Relaxed structures: Fm-3m BaF2(111) on F-43m ZnS(110)

5 cells of BaF2(111) on 4 of ZnS(110), with [1-21] along [1-10]; the film is strained by +0.8% and −1.3% in the plane and +0.3% along its normal. The learned potential PET-MAD placed the film on the substrate, for up to three pairs of terminations. DFT then relaxed up to 6 Å on each side of the interface, with the rest of the substrate held and the rest of the film rigid, and the same atoms of each slab alone.

The interface (30 Ba, 60 F, 40 S and 40 Zn atoms), relaxed in r2SCAN+rVV10:
170
Lattice="-7.595 0 0 -3.7975 -10.7409 0 0 0 53.76" pbc="T T F"
S -7.597 -6.62 7.421
S -3.799 -6.62 7.421
S -7.597 -1.25 7.421
S -3.799 -1.25 7.421
Zn -9.497 -7.673 7.986
Zn -5.699 -7.673 7.986
Zn -5.699 -2.303 7.986
Zn -1.902 -2.303 7.986
Zn -7.593 -5.375 9.361
Zn -3.796 -5.375 9.361
Zn -7.593 -0.004 9.361
Zn -3.796 -0.004 9.361
S -9.493 -9.398 9.463
S -5.695 -9.398 9.463
S -5.695 -4.027 9.463
S -1.898 -4.027 9.463
S -7.594 -6.694 11.32
S -3.796 -6.694 11.32
S -7.594 -1.323 11.32
S -3.796 -1.323 11.32
Zn -9.493 -8.045 11.369
Zn -5.695 -8.045 11.369
Zn -5.695 -2.675 11.369
Zn -1.898 -2.675 11.369
S -9.494 -9.398 13.24
S -5.696 -9.398 13.24
Zn -7.595 -5.37 13.24
Zn -3.798 -5.37 13.24
S -5.696 -4.028 13.24
S -1.899 -4.028 13.24
Zn -3.798 0 13.24
Zn 0 0 13.24
Zn -9.494 -8.056 15.138
Zn -5.696 -8.056 15.138
S -7.595 -6.713 15.138
S -3.798 -6.713 15.138
Zn -5.696 -2.685 15.138
Zn -1.899 -2.685 15.138
S -7.595 -1.343 15.138
S -3.798 -1.343 15.138
S -9.494 -9.398 17.037
S -5.696 -9.398 17.037
Zn -7.595 -5.37 17.037
Zn -3.798 -5.37 17.037
S -5.696 -4.028 17.037
S -1.899 -4.028 17.037
Zn -3.798 0 17.037
Zn 0 0 17.037
Zn -9.494 -8.056 18.936
Zn -5.696 -8.056 18.936
S -7.595 -6.713 18.936
S -3.798 -6.713 18.936
Zn -5.696 -2.685 18.936
Zn -1.899 -2.685 18.936
S -7.595 -1.343 18.936
S -3.798 -1.343 18.936
Zn -7.591 -10.732 20.82
S -9.491 -9.403 20.82
S -5.681 -9.411 20.836
Zn -3.8 -5.365 20.837
Zn -7.585 -5.345 20.787
S -1.895 -4.019 20.836
S -5.692 -4.005 20.862
Zn -7.58 -0.03 20.869
Zn -9.482 -8.061 22.72
S -7.577 -6.714 22.676
S -3.799 -6.741 22.722
Zn -1.889 -2.651 22.731
S -3.789 -1.353 22.703
Zn -5.697 -8.097 22.759
Zn -5.663 -2.696 22.814
S -7.569 -1.328 22.831
Zn -7.548 -4.99 24.129
Zn -7.615 -10.671 24.498
Zn -3.818 -10.431 24.512
Zn -3.738 -5.32 24.509
S -9.443 -9.302 24.625
S -1.876 -3.964 24.637
S -5.766 -9.281 24.718
S -5.631 -4.003 24.767
F -3.926 -1.135 26.121
F -3.657 -6.188 26.374
F -7.568 -0.1 26.562
F -7.488 -8.329 27.371
F -7.464 -4.175 27.397
Ba -9.981 -8.444 27.617
Ba -6.119 -6.266 27.617
Ba -6.17 -2.013 27.553
Ba -6.202 -10.472 27.721
Ba -2.34 -4.106 27.735
F -4.79 -4.075 28.536
F -8.777 -10.635 28.573
F -4.808 -8.384 28.565
F -8.926 -6.27 28.575
F -1.197 -1.905 28.553
F -6.182 -6.252 30.249
F -6.194 -10.538 30.347
F -9.992 -8.434 30.322
F -6.201 -1.988 30.255
F -2.393 -4.099 30.366
Ba -8.723 -10.567 31.211
Ba -4.907 -8.398 31.227
Ba -8.71 -6.276 31.201
Ba -4.923 -4.105 31.213
Ba -1.104 -1.96 31.216
F -11.23 -10.558 32.116
F -7.432 -8.409 32.116
F -3.635 -6.261 32.116
F -7.432 -4.113 32.116
F -3.635 -1.965 32.116
F -8.718 -10.557 33.89
F -4.921 -8.408 33.89
F -8.718 -6.26 33.89
F -4.921 -4.112 33.89
F -1.123 -1.964 33.89
Ba -11.24 -10.557 34.786
Ba -7.442 -8.409 34.786
Ba -3.645 -6.261 34.786
Ba -7.442 -4.112 34.786
Ba -3.645 -1.964 34.786
F -6.167 -10.558 35.682
F -9.964 -8.409 35.682
F -6.167 -6.261 35.682
F -2.369 -4.113 35.682
F -6.167 -1.965 35.682
F -11.25 -10.557 37.455
F -7.452 -8.408 37.455
F -3.655 -6.26 37.455
F -7.452 -4.112 37.455
F -3.655 -1.964 37.455
Ba -6.176 -10.557 38.352
Ba -9.974 -8.409 38.352
Ba -6.176 -6.261 38.352
Ba -2.379 -4.112 38.352
Ba -6.176 -1.964 38.352
F -8.698 -10.558 39.247
F -4.901 -8.409 39.247
F -8.698 -6.261 39.247
F -4.901 -4.113 39.247
F -1.103 -1.965 39.247
F -6.187 -10.557 41.021
F -9.984 -8.408 41.021
F -6.187 -6.26 41.021
F -2.389 -4.112 41.021
F -6.187 -1.964 41.021
Ba -8.709 -10.557 41.928
Ba -4.912 -8.409 41.928
Ba -8.709 -6.261 41.928
Ba -4.912 -4.113 41.928
Ba -1.114 -1.965 41.928
F -11.224 -10.556 42.843
F -7.426 -8.408 42.843
F -3.629 -6.259 42.843
F -7.426 -4.111 42.843
F -3.629 -1.963 42.843
F -8.715 -10.559 44.576
F -4.917 -8.411 44.576
F -8.715 -6.262 44.576
F -4.917 -4.114 44.576
F -1.12 -1.966 44.576
Ba -11.237 -10.56 45.49
Ba -7.439 -8.412 45.49
Ba -3.642 -6.264 45.49
Ba -7.439 -4.115 45.49
Ba -3.642 -1.967 45.49
F -6.164 -10.556 46.323
F -9.962 -8.408 46.323
F -6.164 -6.26 46.323
F -2.367 -4.112 46.323
F -6.164 -1.964 46.323

The strained slab of Fm-3m BaF2(111) alone (30 Ba and 60 F atoms), relaxed in r2SCAN+rVV10:
90
Lattice="-7.595 0 0 -3.7975 -10.7409 0 0 0 33.6" pbc="T T F"
F -11.229 -10.559 7.045
F -7.431 -8.411 7.049
F -3.635 -6.263 7.047
F -7.432 -4.117 7.047
F -3.634 -1.967 7.046
Ba -6.162 -10.559 7.882
Ba -9.96 -8.412 7.878
Ba -6.163 -6.264 7.881
Ba -2.366 -4.115 7.879
Ba -6.162 -1.968 7.878
F -8.68 -10.56 8.792
F -4.882 -8.413 8.793
F -8.681 -6.264 8.795
F -4.881 -4.114 8.793
F -1.084 -1.966 8.793
F -6.171 -10.556 10.528
F -9.966 -8.409 10.526
F -6.168 -6.261 10.526
F -2.371 -4.11 10.525
F -6.168 -1.964 10.525
Ba -8.687 -10.556 11.441
Ba -4.891 -8.408 11.442
Ba -8.689 -6.261 11.442
Ba -4.891 -4.111 11.442
Ba -1.092 -1.964 11.441
F -11.205 -10.556 12.348
F -7.408 -8.408 12.348
F -3.61 -6.26 12.348
F -7.408 -4.112 12.348
F -3.61 -1.964 12.348
F -8.694 -10.555 14.122
F -4.896 -8.407 14.122
F -8.694 -6.259 14.122
F -4.896 -4.111 14.122
F -1.099 -1.963 14.122
Ba -11.215 -10.556 15.018
Ba -7.418 -8.408 15.018
Ba -3.62 -6.259 15.018
Ba -7.418 -4.111 15.018
Ba -3.62 -1.963 15.018
F -6.142 -10.556 15.914
F -9.939 -8.408 15.914
F -6.142 -6.26 15.914
F -2.344 -4.112 15.914
F -6.142 -1.964 15.914
F -11.225 -10.555 17.688
F -7.428 -8.407 17.688
F -3.63 -6.259 17.688
F -7.428 -4.111 17.688
F -3.63 -1.963 17.688
Ba -6.152 -10.556 18.584
Ba -9.949 -8.408 18.584
Ba -6.152 -6.259 18.584
Ba -2.354 -4.111 18.584
Ba -6.152 -1.963 18.584
F -8.673 -10.556 19.479
F -4.876 -8.408 19.479
F -8.673 -6.26 19.479
F -4.876 -4.112 19.479
F -1.078 -1.964 19.479
F -6.162 -10.555 21.253
F -9.96 -8.407 21.253
F -6.162 -6.259 21.253
F -2.365 -4.111 21.253
F -6.162 -1.963 21.253
Ba -8.685 -10.556 22.16
Ba -4.887 -8.408 22.16
Ba -8.685 -6.26 22.16
Ba -4.887 -4.112 22.16
Ba -1.09 -1.963 22.16
F -11.199 -10.554 23.075
F -7.402 -8.406 23.075
F -3.604 -6.258 23.075
F -7.402 -4.11 23.075
F -3.604 -1.962 23.075
F -8.69 -10.557 24.808
F -4.893 -8.409 24.808
F -8.69 -6.261 24.808
F -4.893 -4.113 24.808
F -1.095 -1.965 24.808
Ba -11.212 -10.559 25.722
Ba -7.415 -8.411 25.722
Ba -3.617 -6.262 25.722
Ba -7.415 -4.114 25.722
Ba -3.617 -1.966 25.722
F -6.14 -10.555 26.555
F -9.937 -8.407 26.555
F -6.14 -6.259 26.555
F -2.342 -4.111 26.555
F -6.14 -1.962 26.555
